Relaxed structures from a DFT study of WO2I adsorbed on W(110)

They can include metastable forms and reference structures, such as a clean host or a free molecule. Learned potentials proposed many of the starting structures, and made any amorphous part.

A slab (IO2W65), relaxed in rev-vdW-DF2 with the first 32 atoms held:
68
Lattice="10.9878 0 0 -3.6626 10.3594 0 0 0 22.5" pbc="T T F"
W 0 0 6
W 2.747 0 6
W 5.494 0 6
W 8.241 0 6
W -0.916 2.59 6
W 1.831 2.59 6
W 4.578 2.59 6
W 7.325 2.59 6
W -1.831 5.18 6
W 0.916 5.18 6
W 3.663 5.18 6
W 6.41 5.18 6
W -2.747 7.769 6
W 0 7.769 6
W 2.747 7.769 6
W 5.494 7.769 6
W 0.916 1.295 8.243
W 3.663 1.295 8.243
W 6.41 1.295 8.243
W 9.156 1.295 8.243
W 0 3.885 8.243
W 2.747 3.885 8.243
W 5.494 3.885 8.243
W 8.241 3.885 8.243
W -0.916 6.475 8.243
W 1.831 6.475 8.243
W 4.578 6.475 8.243
W 7.325 6.475 8.243
W -1.831 9.064 8.243
W 0.916 9.064 8.243
W 3.663 9.064 8.243
W 6.41 9.064 8.243
W 10.982 0.003 10.489
W -0.905 2.596 10.492
W 1.838 2.59 10.502
W 4.581 2.581 10.524
W 7.322 2.593 10.489
W -1.806 5.2 10.457
W 0.929 5.169 10.486
W 3.68 5.163 10.511
W 6.403 5.189 10.473
W 0 7.762 10.492
W 2.751 7.757 10.489
W 5.492 7.768 10.492
W 8.235 7.772 10.486
W -0.914 10.343 10.473
W 1.813 10.34 10.468
W 4.577 10.355 10.491
W 0.963 1.231 12.627
W 8.218 4.023 12.574
W -0.906 6.49 12.628
W 0.943 9.072 12.637
W 6.444 1.238 12.692
W 3.683 1.257 12.71
W 9.204 1.27 12.731
W -0.028 3.824 12.731
W 2.65 3.919 12.688
W 1.824 6.458 12.654
W 4.591 6.462 12.658
W 7.304 6.498 12.652
W 3.68 9.038 12.661
W -1.821 9.059 12.653
W 6.416 9.078 12.668
W 5.576 3.849 12.826
O 9.381 3.018 14.035
W 7.466 2.517 14.685
I 3.816 2.98 14.986
O 6.714 2.097 16.185

A slab (IO2W65), relaxed in rev-vdW-DF2 with the first 32 atoms held:
68
Lattice="10.9878 0 0 -3.6626 10.3594 0 0 0 22.5" pbc="T T F"
W 0 0 6
W 2.747 0 6
W 5.494 0 6
W 8.241 0 6
W -0.916 2.59 6
W 1.831 2.59 6
W 4.578 2.59 6
W 7.325 2.59 6
W -1.831 5.18 6
W 0.916 5.18 6
W 3.663 5.18 6
W 6.41 5.18 6
W -2.747 7.769 6
W 0 7.769 6
W 2.747 7.769 6
W 5.494 7.769 6
W 0.916 1.295 8.243
W 3.663 1.295 8.243
W 6.41 1.295 8.243
W 9.156 1.295 8.243
W 0 3.885 8.243
W 2.747 3.885 8.243
W 5.494 3.885 8.243
W 8.241 3.885 8.243
W -0.916 6.475 8.243
W 1.831 6.475 8.243
W 4.578 6.475 8.243
W 7.325 6.475 8.243
W -1.831 9.064 8.243
W 0.916 9.064 8.243
W 3.663 9.064 8.243
W 6.41 9.064 8.243
W 10.986 0 10.479
W -0.916 2.6 10.489
W 1.834 2.599 10.488
W 4.592 2.602 10.482
W 7.347 2.626 10.455
W -1.815 5.185 10.495
W 0.923 5.184 10.49
W 3.68 5.166 10.514
W 6.42 5.179 10.497
W 0.003 7.76 10.49
W 2.726 7.779 10.513
W 5.488 7.763 10.484
W 8.238 7.761 10.5
W -0.918 10.32 10.466
W 1.806 10.347 10.491
W 4.583 10.352 10.475
W 0.878 1.289 12.648
W 3.567 1.305 12.631
W 6.508 1.253 12.583
W 7.327 6.471 12.642
W -1.814 9.069 12.632
W 9.2 1.266 12.659
W 0.02 3.879 12.66
W 2.697 3.912 12.714
W 8.254 3.857 12.688
W -0.889 6.491 12.658
W 1.838 6.486 12.662
W 4.59 6.471 12.661
W 3.722 9.047 12.66
W 6.413 9.058 12.656
W 5.493 3.886 12.792
W 0.936 9.121 12.929
O 3.971 2.906 14.037
W 5.112 1.107 14.62
O 1.222 9.639 14.878
I 6.813 3.569 15.316

A slab (IO2W65), relaxed in rev-vdW-DF2 with the first 32 atoms held:
68
Lattice="10.9878 0 0 -3.6626 10.3594 0 0 0 22.5" pbc="T T F"
W 0 0 6
W 2.747 0 6
W 5.494 0 6
W 8.241 0 6
W -0.916 2.59 6
W 1.831 2.59 6
W 4.578 2.59 6
W 7.325 2.59 6
W -1.831 5.18 6
W 0.916 5.18 6
W 3.663 5.18 6
W 6.41 5.18 6
W -2.747 7.769 6
W 0 7.769 6
W 2.747 7.769 6
W 5.494 7.769 6
W 0.916 1.295 8.243
W 3.663 1.295 8.243
W 6.41 1.295 8.243
W 9.156 1.295 8.243
W 0 3.885 8.243
W 2.747 3.885 8.243
W 5.494 3.885 8.243
W 8.241 3.885 8.243
W -0.916 6.475 8.243
W 1.831 6.475 8.243
W 4.578 6.475 8.243
W 7.325 6.475 8.243
W -1.831 9.064 8.243
W 0.916 9.064 8.243
W 3.663 9.064 8.243
W 6.41 9.064 8.243
W 7.31 10.313 10.433
W 2.741 0 10.49
W 5.484 0.008 10.489
W 8.233 0.003 10.483
W -0.907 2.589 10.494
W 1.826 2.606 10.501
W 4.571 2.59 10.509
W 7.329 2.591 10.48
W -1.809 5.169 10.497
W 0.924 5.181 10.497
W 3.669 5.194 10.474
W 6.414 5.174 10.493
W -2.74 7.752 10.485
W -0.012 7.779 10.497
W 2.742 7.775 10.492
W 5.49 7.764 10.498
W 0.854 1.238 12.594
W 9.127 1.283 12.64
W 5.55 3.911 12.646
W 6.398 9.055 12.619
W 3.723 1.317 12.739
W 6.433 1.305 12.652
W 2.761 3.949 12.688
W 8.249 3.877 12.654
W -0.91 6.494 12.656
W 1.842 6.477 12.65
W 4.574 6.479 12.651
W 7.327 6.474 12.652
W -1.809 9.052 12.732
W 0.915 9.107 12.652
W 3.655 9.068 12.66
W -0.052 3.922 12.855
O 3.443 2.602 14.369
W 1.534 2.44 14.666
O 0.212 3.705 14.865
I -2.178 10.065 15.452

A slab (IO2W65), relaxed in rev-vdW-DF2 with the first 32 atoms held:
68
Lattice="10.9878 0 0 -3.6626 10.3594 0 0 0 22.5" pbc="T T F"
W 0 0 6
W 2.747 0 6
W 5.494 0 6
W 8.241 0 6
W -0.916 2.59 6
W 1.831 2.59 6
W 4.578 2.59 6
W 7.325 2.59 6
W -1.831 5.18 6
W 0.916 5.18 6
W 3.663 5.18 6
W 6.41 5.18 6
W -2.747 7.769 6
W 0 7.769 6
W 2.747 7.769 6
W 5.494 7.769 6
W 0.916 1.295 8.243
W 3.663 1.295 8.243
W 6.41 1.295 8.243
W 9.156 1.295 8.243
W 0 3.885 8.243
W 2.747 3.885 8.243
W 5.494 3.885 8.243
W 8.241 3.885 8.243
W -0.916 6.475 8.243
W 1.831 6.475 8.243
W 4.578 6.475 8.243
W 7.325 6.475 8.243
W -1.831 9.064 8.243
W 0.916 9.064 8.243
W 3.663 9.064 8.243
W 6.41 9.064 8.243
W 5.498 0.001 10.487
W 10.975 0.019 10.501
W -0.91 2.604 10.472
W 1.837 2.591 10.492
W 4.585 2.59 10.481
W 7.345 2.576 10.501
W 0.905 5.177 10.489
W 3.661 5.178 10.499
W 6.408 5.18 10.486
W 9.15 5.186 10.484
W 2.724 7.747 10.455
W -0.004 7.767 10.485
W 5.49 7.762 10.492
W 8.228 7.78 10.488
W -0.915 10.356 10.485
W 4.602 10.356 10.503
W 0.923 1.315 12.637
W 0.003 3.904 12.638
W 2.747 3.871 12.65
W 8.235 3.908 12.644
W 3.621 9.055 12.643
W 3.672 1.298 12.658
W 6.37 1.276 12.666
W 5.499 3.854 12.655
W 4.614 6.421 12.67
W -0.915 6.5 12.652
W 1.815 6.497 12.676
W 7.334 6.46 12.652
W -1.818 9.077 12.655
W 0.879 9.093 12.657
W 9.176 1.372 12.82
W 6.458 9.016 12.783
O 8.859 1.372 14.838
O 6.311 8.972 14.85
W 4.769 9.932 14.773
I 3.374 7.227 15.128

A slab (IO2W65), relaxed in rev-vdW-DF2 with the first 32 atoms held:
68
Lattice="10.9878 0 0 -3.6626 10.3594 0 0 0 22.5" pbc="T T F"
W 0 0 6
W 2.747 0 6
W 5.494 0 6
W 8.241 0 6
W -0.916 2.59 6
W 1.831 2.59 6
W 4.578 2.59 6
W 7.325 2.59 6
W -1.831 5.18 6
W 0.916 5.18 6
W 3.663 5.18 6
W 6.41 5.18 6
W -2.747 7.769 6
W 0 7.769 6
W 2.747 7.769 6
W 5.494 7.769 6
W 0.916 1.295 8.243
W 3.663 1.295 8.243
W 6.41 1.295 8.243
W 9.156 1.295 8.243
W 0 3.885 8.243
W 2.747 3.885 8.243
W 5.494 3.885 8.243
W 8.241 3.885 8.243
W -0.916 6.475 8.243
W 1.831 6.475 8.243
W 4.578 6.475 8.243
W 7.325 6.475 8.243
W -1.831 9.064 8.243
W 0.916 9.064 8.243
W 3.663 9.064 8.243
W 6.41 9.064 8.243
W 2.744 0.004 10.485
W 1.815 2.603 10.492
W 4.566 2.591 10.481
W 7.299 2.576 10.457
W 10.062 2.589 10.492
W -1.804 5.168 10.504
W 0.899 5.192 10.506
W 3.67 5.168 10.493
W 6.412 5.177 10.487
W -2.728 7.753 10.5
W 0.008 7.783 10.473
W 2.752 7.767 10.49
W 5.497 7.769 10.479
W -3.657 10.355 10.483
W 1.832 10.358 10.496
W 4.584 10.355 10.486
W 0.916 1.277 12.646
W 3.66 1.301 12.649
W 6.412 1.281 12.625
W 9.151 1.26 12.634
W 1.847 6.493 12.632
W 4.6 6.483 12.649
W 7.306 6.483 12.632
W -1.828 9.09 12.648
W 0.925 9.079 12.64
W 8.227 3.849 12.666
W 2.765 3.889 12.652
W 5.487 3.902 12.71
W 6.42 9.048 12.653
W 3.674 9.057 12.66
W 0.04 3.821 12.815
W -0.894 6.547 12.81
W -1.625 4.784 14.822
O -1.104 6.554 14.83
O -0.101 3.795 14.892
I 6.776 3.962 15.426
